Relaxed surfaces of Zr2AsSb (R3m)

Miller indices refer to the conventional cell with roughly a = 4.0 Å, c = 20.1 Å. A slab's termination, or an adsorbate's site, needn't be the most stable one. Unless it was free, the lattice is the bulk crystal's, which may come from another functional.

A (01-15) slab (3 As, 3 Sb and 6 Zr atoms), relaxed in RPBE with the first 5 atoms held:
12
Lattice="3.9177 0 0 1.9588 8.9232 0 0 0 20.7468" pbc="T T F"
Sb 1.959 3.058 6.183
As 1.959 7.196 6.42
Zr 3.918 5.304 6.7
Zr 1.959 0.088 6.981
Sb 3.918 1.136 8.875
Zr 1.959 3.348 9.274
As 3.918 5.245 9.254
Zr 1.959 7.174 9.429
Zr 3.917 1.344 11.683
Sb 3.917 7.943 11.744
Zr 3.917 4.993 11.81
As 1.958 3.187 12.165

A (01-15) slab (3 As, 3 Sb and 6 Zr atoms), relaxed in RPBE with the first 7 atoms held:
12
Lattice="3.9177 0 0 1.9588 8.9232 0 0 0 20.7468" pbc="T T F"
As 1.958 3.122 6.104
Zr 3.917 4.932 6.411
Sb 3.917 7.882 6.529
Zr 3.917 1.281 6.562
Zr 1.959 7.098 8.875
Zr 1.959 3.36 9.012
As 3.918 5.212 8.957
Sb 3.918 1.1 9.358
Zr 1.959 0.082 11.269
Zr 3.918 5.295 11.548
As 1.959 7.188 11.829
Sb 1.959 3.048 12.064

A (01-15) slab with N added as an adsorbate (6 As, 1 N, 6 Sb and 12 Zr atoms), relaxed in RPBE with the first 10 atoms held:
25
Lattice="7.8354 0 0 1.9588 8.9232 0 0 0 20.7468" pbc="T T F"
Sb 1.959 3.058 6.183
Sb 5.876 3.058 6.183
As 1.959 7.196 6.42
As 5.876 7.196 6.42
Zr 3.918 5.304 6.7
Zr 7.836 5.304 6.7
Zr 1.959 0.088 6.981
Zr 5.876 0.088 6.981
Sb 3.918 1.136 8.875
Sb 7.835 1.136 8.875
Zr 1.953 3.339 9.221
Zr 5.885 3.366 9.258
As 3.923 5.256 9.253
As 7.83 5.268 9.253
Zr 5.868 7.176 9.429
Zr 1.96 7.159 9.802
Zr 7.739 1.324 11.7
Zr 3.981 1.492 11.68
N 1.968 6.179 11.717
Zr 3.636 5.073 11.808
Zr 8.099 5.073 11.803
Sb 4.167 8.057 11.918
Sb 7.624 8.054 11.961
As 1.912 3.005 12.196
As 5.899 3.29 12.173

A (01-15) slab with N added as an adsorbate (6 As, 1 N, 6 Sb and 12 Zr atoms), relaxed in RPBE with the first 10 atoms held:
25
Lattice="7.8354 0 0 1.9588 8.9232 0 0 0 20.7468" pbc="T T F"
Sb 1.959 3.058 6.183
Sb 5.876 3.058 6.183
As 1.959 7.196 6.42
As 5.876 7.196 6.42
Zr 3.918 5.304 6.7
Zr 7.836 5.304 6.7
Zr 1.959 0.088 6.981
Zr 5.876 0.088 6.981
Sb 3.918 1.136 8.875
Sb 7.835 1.136 8.875
Zr 5.87 3.357 9.225
Zr 1.969 3.352 9.256
As 3.915 5.244 9.329
As 7.839 5.222 9.327
Zr 1.933 7.165 9.41
Zr 5.9 7.162 9.397
Zr 3.735 1.229 11.672
Zr 8.028 1.23 11.664
Sb 3.909 7.834 11.695
Sb 7.841 7.936 11.685
As 5.889 2.679 11.924
Zr 4.246 4.908 12.028
Zr 7.528 4.961 12.032
As 1.963 3.22 12.261
N 5.884 5.257 13.054

A (01-15) slab (6 As, 6 Sb and 12 Zr atoms), relaxed in RPBE with the first 10 atoms held:
24
Lattice="7.8354 0 0 1.9588 8.9232 0 0 0 20.7468" pbc="T T F"
Sb 1.959 3.058 6.183
Sb 5.876 3.058 6.183
As 1.959 7.196 6.42
As 5.876 7.196 6.42
Zr 3.918 5.304 6.7
Zr 7.836 5.304 6.7
Zr 1.959 0.088 6.981
Zr 5.876 0.088 6.981
Sb 3.918 1.136 8.875
Sb 7.835 1.136 8.875
Zr 1.958 3.345 9.273
Zr 5.876 3.345 9.271
As 3.916 5.246 9.253
As 7.834 5.246 9.253
Zr 1.956 7.174 9.435
Zr 5.874 7.174 9.434
Zr 3.918 1.335 11.684
Zr 7.837 1.336 11.684
Sb 3.915 7.932 11.749
Zr 3.917 4.986 11.809
Zr 7.837 4.986 11.809
Sb 7.834 7.932 11.75
As 1.959 3.178 12.162
As 5.877 3.179 12.16
